Relaxed surfaces of BiLiMg (F-43m)

Miller indices refer to the conventional cell with roughly a = 6.7 Å. A slab's termination, or an adsorbate's site, needn't be the most stable one. Unless it was free, the lattice is the bulk crystal's, which may come from another functional.

A (110) slab (7 Bi, 7 Li and 7 Mg atoms), relaxed in r2SCAN+rVV10 with the first 9 atoms held:
21
Lattice="4.7655 0 0 0 6.7395 0 0 0 28.7566" pbc="T T F"
Bi 0 0 11.996
Mg 2.383 1.685 11.996
Li 0 3.37 11.996
Li 2.383 0 14.378
Bi 2.383 3.37 14.378
Mg 0 5.055 14.378
Bi 0 0 16.761
Mg 2.383 1.685 16.761
Li 0 3.37 16.761
Bi 0 6.698 6.91
Mg 2.383 1.201 7.535
Mg 0 5.164 9.23
Li 0 1.642 9.316
Bi 2.383 3.368 9.71
Li 2.383 5.142 11.834
Li 2.383 5.142 16.923
Bi 2.383 3.368 19.047
Li 0 1.642 19.441
Mg 0 5.164 19.526
Mg 2.383 1.201 21.222
Bi 0 6.698 21.846
